Relaxed structures from a DFT study of these cases:
- Sb in place of one Rh atom in the top plane of the Rh(100) surface
- Sb in place of one Rh atom 1.8 Å below the Rh(100) surface
- Sb in place of one Rh atom 3.7 Å below the Rh(100) surface

They can include metastable forms, forms that only their symmetry keeps from distorting, and reference structures, such as a clean host or a free molecule. Many lattices were held, and may come from another functional. Learned potentials proposed many of the starting structures, and made any amorphous part.

A slab (47 Rh and 1 Sb atoms), relaxed in rev-vdW-DF2 with the first 16 atoms held:
48
Lattice="7.6136 0 0 0 7.6136 0 0 0 23" pbc="T T F"
Rh 1.903 0 5.5
Rh 5.71 0 5.5
Rh 0 1.903 5.5
Rh 3.807 1.903 5.5
Rh 1.903 3.807 5.5
Rh 5.71 3.807 5.5
Rh 0 5.71 5.5
Rh 3.807 5.71 5.5
Rh 0 0 7.403
Rh 3.807 0 7.403
Rh 1.903 1.903 7.403
Rh 5.71 1.903 7.403
Rh 0 3.807 7.403
Rh 3.807 3.807 7.403
Rh 1.903 5.71 7.403
Rh 5.71 5.71 7.403
Rh 1.903 0.005 9.299
Rh 5.71 0.006 9.295
Rh 3.813 1.903 9.295
Rh 7.607 1.903 9.295
Rh 1.903 3.802 9.299
Rh 5.71 3.801 9.295
Rh 3.811 5.71 9.299
Rh 7.609 5.71 9.299
Rh 1.903 1.904 11.196
Rh 5.71 1.904 11.223
Rh 0.005 3.812 11.215
Rh 3.802 3.812 11.215
Rh 1.903 5.71 11.232
Rh 5.71 5.71 11.196
Rh 0.005 7.609 11.215
Rh 3.802 7.609 11.215
Rh 1.903 0.004 13.123
Rh 0.005 1.903 13.105
Rh 3.801 1.903 13.105
Rh 1.903 3.802 13.123
Rh 5.71 3.812 13.105
Rh 3.811 5.71 13.123
Rh 7.609 5.71 13.123
Rh 5.71 7.608 13.105
Rh 1.903 1.903 14.946
Rh 5.71 1.903 14.945
Rh 5.71 5.71 14.946
Rh 3.837 0.031 14.961
Rh 7.583 0.031 14.961
Rh 3.837 3.776 14.961
Rh 7.583 3.776 14.961
Sb 1.904 5.71 15.3

A slab (47 Rh and 1 Sb atoms), relaxed in rev-vdW-DF2 with the first 16 atoms held:
48
Lattice="7.6136 0 0 0 7.6136 0 0 0 23" pbc="T T F"
Rh 1.903 0 5.5
Rh 5.71 0 5.5
Rh 0 1.903 5.5
Rh 3.807 1.903 5.5
Rh 1.903 3.807 5.5
Rh 5.71 3.807 5.5
Rh 0 5.71 5.5
Rh 3.807 5.71 5.5
Rh 0 0 7.403
Rh 3.807 0 7.403
Rh 1.903 1.903 7.403
Rh 5.71 1.903 7.403
Rh 0 3.807 7.403
Rh 3.807 3.807 7.403
Rh 1.903 5.71 7.403
Rh 5.71 5.71 7.403
Rh 0 1.903 9.3
Rh 3.807 1.904 9.281
Rh 1.906 3.809 9.298
Rh 5.708 3.809 9.297
Rh 0 5.71 9.281
Rh 3.807 5.71 9.3
Rh 1.906 7.611 9.297
Rh 5.708 7.611 9.297
Rh 1.927 1.903 11.202
Rh 5.687 1.903 11.202
Rh 0 3.83 11.202
Rh 3.807 3.812 11.225
Rh 1.909 5.71 11.225
Rh 5.705 5.71 11.225
Rh 0 7.59 11.202
Rh 3.807 7.608 11.225
Rh 3.807 1.903 13.142
Rh 1.925 3.828 13.141
Rh 5.689 3.828 13.141
Rh 0 5.71 13.142
Rh 3.807 5.71 13.145
Rh 1.925 7.592 13.141
Rh 5.689 7.592 13.141
Sb 0 1.903 13.2
Rh 1.951 1.903 15.031
Rh 5.662 1.903 15.031
Rh 3.807 3.817 14.986
Rh 0 3.855 15.031
Rh 1.913 5.71 14.986
Rh 5.7 5.71 14.986
Rh 0 7.566 15.031
Rh 3.807 7.604 14.986

A slab (47 Rh and 1 Sb atoms), relaxed in rev-vdW-DF2 with the first 16 atoms held:
48
Lattice="7.6136 0 0 0 7.6136 0 0 0 23" pbc="T T F"
Rh 1.903 0 5.5
Rh 5.71 0 5.5
Rh 0 1.903 5.5
Rh 3.807 1.903 5.5
Rh 1.903 3.807 5.5
Rh 5.71 3.807 5.5
Rh 0 5.71 5.5
Rh 3.807 5.71 5.5
Rh 0 0 7.403
Rh 3.807 0 7.403
Rh 1.903 1.903 7.403
Rh 5.71 1.903 7.403
Rh 0 3.807 7.403
Rh 3.807 3.807 7.403
Rh 1.903 5.71 7.403
Rh 5.71 5.71 7.403
Rh 1.905 0 9.306
Rh 5.708 0 9.305
Rh 0 1.876 9.288
Rh 3.807 1.902 9.305
Rh 1.931 3.807 9.288
Rh 5.683 3.807 9.288
Rh 0 5.737 9.288
Rh 3.807 5.712 9.306
Rh 0 0 11.249
Rh 1.94 1.867 11.247
Rh 5.674 1.867 11.247
Sb 0 3.807 11.238
Rh 3.807 3.807 11.249
Rh 1.94 5.747 11.247
Rh 5.674 5.746 11.247
Rh 3.807 0 11.259
Rh 1.901 0 13.18
Rh 5.712 0 13.18
Rh 0 1.891 13.206
Rh 3.807 1.905 13.18
Rh 1.916 3.807 13.206
Rh 5.697 3.807 13.206
Rh 0 5.723 13.206
Rh 3.807 5.708 13.18
Rh 0 0 15.033
Rh 3.807 0 15.003
Rh 1.912 1.894 15.021
Rh 5.701 1.894 15.021
Rh 0 3.807 15.016
Rh 3.807 3.807 15.033
Rh 1.912 5.719 15.021
Rh 5.701 5.719 15.021
